Relaxed structures: F-43m ZnTe(100) on R-3m CuCrO2(1-102)

2 cells of ZnTe(100) on 2 of CuCrO2(1-102), with [001] along [11-20]; the film is strained by −2.0% and −2.4% in the plane and +2.6% along its normal. The learned potential PET-MAD placed the film on the substrate, for up to three pairs of terminations. DFT then relaxed up to 6 Å on each side of the interface, with the rest of the substrate held and the rest of the film rigid, and the same atoms of each slab alone.

The interface (16 Cr, 16 Cu, 32 O, 12 Te and 12 Zn atoms), relaxed in r2SCAN+rVV10:
88
Lattice="5.9385 0 0 0 5.962 0 0 0 50.4" pbc="T T F"
O 0.002 3.904 7.008
O 2.971 3.904 7.008
Cr 1.486 2.896 7.597
Cr 4.455 2.896 7.597
Cu 0.001 5.671 7.578
Cu 2.971 5.671 7.578
O 2.968 1.534 7.972
O 5.937 1.534 7.972
O 1.485 3.154 9.514
O 4.454 3.154 9.514
Cr 2.968 1.928 9.955
Cr 5.938 1.928 9.955
Cu 1.486 4.929 10.007
Cu 4.455 4.929 10.007
O 1.484 0.74 10.488
O 4.453 0.74 10.488
O 0 2.414 11.899
O 2.969 2.414 11.899
Cr 1.485 1.199 12.414
Cr 4.454 1.199 12.414
Cu 0 4.18 12.414
Cu 2.969 4.18 12.414
O 0 5.946 12.928
O 2.969 5.946 12.928
O 1.485 1.718 14.331
O 4.454 1.718 14.331
Cr 0 0.502 14.845
Cr 2.969 0.502 14.845
Cu 1.485 3.484 14.845
Cu 4.454 3.484 14.845
O 1.485 5.25 15.36
O 4.454 5.25 15.36
O 0 1.021 16.762
O 2.969 1.021 16.762
Cu 0 2.787 17.277
Cu 2.969 2.787 17.277
Cr 1.485 5.768 17.277
Cr 4.454 5.768 17.277
O 0 4.553 17.792
O 2.969 4.553 17.792
O 1.485 0.324 19.194
O 4.454 0.324 19.194
Cu 1.485 2.09 19.709
Cu 4.454 2.09 19.709
Cr 0 5.071 19.709
Cr 2.969 5.071 19.709
O 1.488 3.857 20.227
O 4.451 3.856 20.226
O 2.97 5.564 21.635
O 5.936 5.55 21.633
Cu 5.933 1.344 22.159
Cu 2.975 1.361 22.186
Cr 4.443 4.349 22.152
Cr 1.493 4.352 22.158
O 0.002 3.127 22.612
O 2.967 3.138 22.685
O 1.479 4.792 24.095
O 4.449 4.814 24.09
Cu 1.472 0.627 24.418
Cu 4.471 0.653 24.495
Cr 5.903 3.522 24.478
Cr 2.988 3.561 24.625
O 1.455 2.366 25.009
O 4.473 2.403 24.993
Zn 1.414 2.06 26.982
Te 5.64 0.386 27.611
Te 3.031 3.858 27.628
Zn 4.378 2.113 29.162
Zn 1.344 5.145 29.256
Te 2.865 0.672 30.774
Te 5.831 3.595 30.779
Zn 1.376 2.132 32.333
Zn 4.345 5.113 32.333
Te 5.83 0.641 33.894
Te 2.86 3.623 33.894
Zn 4.345 2.132 35.454
Zn 1.376 5.113 35.454
Te 2.86 0.641 37.014
Te 5.83 3.623 37.014
Zn 1.376 2.132 38.575
Zn 4.345 5.113 38.575
Te 5.819 0.63 40.135
Te 2.872 3.634 40.134
Zn 4.346 2.132 41.709
Zn 1.375 5.112 41.71
Te 2.632 0.87 43.33
Te 0.111 3.401 43.336
Zn 4.339 5.116 43.379

The strained slab of F-43m ZnTe(100) alone (12 Te and 12 Zn atoms), relaxed in r2SCAN+rVV10:
24
Lattice="5.9385 0 0 0 5.962 0 0 0 30.24" pbc="T T F"
Te 5.602 0.433 7.244
Zn 1.368 2.151 7.193
Te 3.08 3.862 7.244
Zn 4.335 2.145 8.867
Zn 1.368 5.125 8.867
Te 2.843 0.664 10.444
Te 5.835 3.622 10.443
Zn 1.37 2.144 12.001
Zn 4.34 5.125 12.001
Te 5.824 0.654 13.561
Te 2.855 3.635 13.561
Zn 4.34 2.144 15.122
Zn 1.37 5.125 15.122
Te 2.855 0.654 16.682
Te 5.824 3.635 16.682
Zn 1.37 2.144 18.243
Zn 4.34 5.125 18.243
Te 5.813 0.642 19.802
Te 2.867 3.646 19.802
Zn 4.341 2.144 21.377
Zn 1.369 5.124 21.378
Te 2.627 0.882 22.998
Te 0.106 3.414 23.004
Zn 4.334 5.128 23.047

The interface (16 Cr, 16 Cu, 32 O, 12 Te and 12 Zn atoms), relaxed in r2SCAN+rVV10:
88
Lattice="5.9385 0 0 0 5.962 0 0 0 53.76" pbc="T T F"
O 0.002 3.904 7.303
O 2.971 3.904 7.303
Cr 1.486 2.896 7.891
Cr 4.455 2.896 7.891
Cu 0.001 5.671 7.873
Cu 2.971 5.671 7.873
O 2.968 1.534 8.266
O 5.937 1.534 8.266
O 1.485 3.154 9.808
O 4.454 3.154 9.808
Cr 2.968 1.928 10.249
Cr 5.938 1.928 10.249
Cu 1.486 4.929 10.301
Cu 4.455 4.929 10.301
O 1.484 0.74 10.782
O 4.453 0.74 10.782
O 0 2.414 12.194
O 2.969 2.414 12.194
Cr 1.485 1.199 12.708
Cr 4.454 1.199 12.708
Cu 0 4.18 12.708
Cu 2.969 4.18 12.708
O 0 5.946 13.223
O 2.969 5.946 13.223
O 1.485 1.718 14.625
O 4.454 1.718 14.625
Cr 0 0.502 15.14
Cr 2.969 0.502 15.14
Cu 1.485 3.484 15.14
Cu 4.454 3.484 15.14
O 1.485 5.25 15.654
O 4.454 5.25 15.654
O 0 1.021 17.057
O 2.969 1.021 17.057
Cu 0 2.787 17.572
Cu 2.969 2.787 17.572
Cr 1.485 5.768 17.572
Cr 4.454 5.768 17.572
O 0 4.553 18.086
O 2.969 4.553 18.086
O 1.485 0.324 19.489
O 4.454 0.324 19.489
Cu 1.485 2.09 20.003
Cu 4.454 2.09 20.003
Cr 0 5.071 20.003
Cr 2.969 5.071 20.003
O 1.487 3.857 20.518
O 4.451 3.856 20.517
O 2.967 5.559 21.93
O 5.936 5.552 21.925
Cr 4.447 4.349 22.444
Cr 1.486 4.353 22.447
Cu 5.934 1.345 22.45
Cu 2.969 1.355 22.466
O 5.936 3.125 22.905
O 2.966 3.128 22.959
O 1.464 4.811 24.37
O 4.462 4.811 24.363
Cu 1.464 0.658 24.77
Cu 4.472 0.665 24.768
Cr 5.934 3.479 24.786
Cr 2.957 3.534 24.868
O 1.469 2.394 25.335
O 4.46 2.406 25.337
Te 3.265 5.327 27.227
Zn 1.823 0.109 29.134
Zn 4.036 3.884 29.133
Te 2.948 2.016 30.573
Te 5.937 4.978 30.605
Zn 4.481 0.572 32.15
Zn 1.501 3.513 32.171
Te 0.021 2.039 33.715
Te 2.99 5.02 33.715
Zn 1.505 0.548 35.275
Zn 4.474 3.529 35.275
Te 2.99 2.039 36.835
Te 0.021 5.02 36.835
Zn 4.474 0.548 38.396
Zn 1.505 3.529 38.396
Te 0.021 2.039 39.956
Te 2.99 5.02 39.956
Zn 1.517 0.53 41.51
Zn 4.461 3.545 41.509
Te 2.987 2.04 43.077
Te 0.017 5.02 43.087
Zn 4.862 0.944 44.53
Zn 1.113 3.137 44.529
Te 0.014 2.043 46.473

The strained slab of F-43m ZnTe(100) alone (12 Te and 12 Zn atoms), relaxed in r2SCAN+rVV10:
24
Lattice="5.9385 0 0 0 5.962 0 0 0 33.6" pbc="T T F"
Te 2.974 5.023 7.144
Zn 1.894 0.162 9.089
Zn 4.07 3.939 9.09
Te 2.982 2.049 10.549
Te 0.012 5.031 10.555
Zn 4.478 0.573 12.124
Zn 1.482 3.522 12.123
Te 0.013 2.046 13.677
Te 2.982 5.027 13.677
Zn 1.497 0.555 15.237
Zn 4.467 3.536 15.237
Te 2.982 2.046 16.798
Te 0.013 5.027 16.798
Zn 4.467 0.555 18.358
Zn 1.497 3.536 18.358
Te 0.013 2.046 19.918
Te 2.982 5.027 19.918
Zn 1.509 0.537 21.473
Zn 4.453 3.552 21.471
Te 2.98 2.047 23.04
Te 0.009 5.027 23.049
Zn 4.854 0.951 24.492
Zn 1.105 3.144 24.491
Te 0.006 2.05 26.436
